Relaxed point defects in As9S7 (P1)

Each is one defect in a periodic cell, named by the atoms that it adds and removes. Nearby atoms may have rearranged, and its site needn't be the most stable one. Unless it was free, the lattice is the bulk crystal's, which may come from another functional.

One As vacancy (As35S28, net moment 1 μB), relaxed in r2SCAN+rVV10:
63
Lattice="-7.636 -0.0385 -6.4559 18.7968 -0.0983 0.325 -15.1977 -13.7628 -13.086" pbc="T T T"
S -21.127 -13.666 -18.733
S -11.793 -13.711 -18.564
S -11.387 -13.728 -14.888
As -13.599 -13.486 -14.514
As -4.301 -13.576 -14.348
As -10.552 -9.2 -14.298
As -1.132 -9.251 -14.122
As -8.574 -11.926 -14.003
S -12.561 -10.102 -13.879
As 0.776 -12.163 -13.848
S -3.134 -10.161 -13.711
S -6.803 -10.796 -13.202
S 2.572 -10.999 -13.147
As -10.111 -11.872 -11.934
As -0.684 -12.029 -11.718
S -7.538 -6.967 -11.605
S 1.967 -6.972 -11.356
As -9.743 -7.161 -11.224
As -6.768 -11.492 -11.079
As 2.688 -11.612 -11.004
As -0.239 -7.249 -11.036
As -4.621 -8.669 -10.816
S -8.787 -10.664 -10.578
As 4.787 -8.708 -10.645
As -7.074 -4.989 -10.628
S 0.69 -10.768 -10.457
S -3.752 -6.632 -10.386
As 2.336 -4.989 -10.33
S 5.647 -6.665 -10.193
S -2.874 -9.805 -9.988
S 6.546 -9.826 -9.818
S -10.423 -4.024 -9.371
S -1.069 -4.136 -9.189
S -9.544 -7.201 -8.989
As -6.232 -8.872 -8.808
S -0.122 -7.294 -8.799
As 3.184 -8.941 -8.641
As -8.663 -5.167 -8.577
As -4.82 -3.414 -8.419
As 0.696 -5.24 -8.343
As -3.599 -6.675 -8.148
As 5.798 -6.723 -7.959
S -5.809 -6.902 -7.802
S 3.589 -6.971 -7.628
As -3.29 -1.89 -7.194
As 5.876 -2.18 -6.968
As 3.729 -3.441 -6.837
As -6.375 -3.407 -6.45
S -0.764 -3.741 -5.515
S 8.658 -3.802 -5.283
As -4.87 -1.833 -5.248
As -2.77 -4.627 -5.056
As 4.396 -1.905 -5.004
As 6.664 -4.736 -4.873
As 0.167 -0.267 -4.821
As 9.609 -0.406 -4.643
S -2.033 -0.12 -4.367
S 7.435 -0.239 -4.107
As 0.79 -2.04 -1.972
As 9.928 -2.049 -1.685
S 13.049 -0.286 -1.686
S 7.543 -0.196 -0.588
S 16.898 -0.415 -0.407
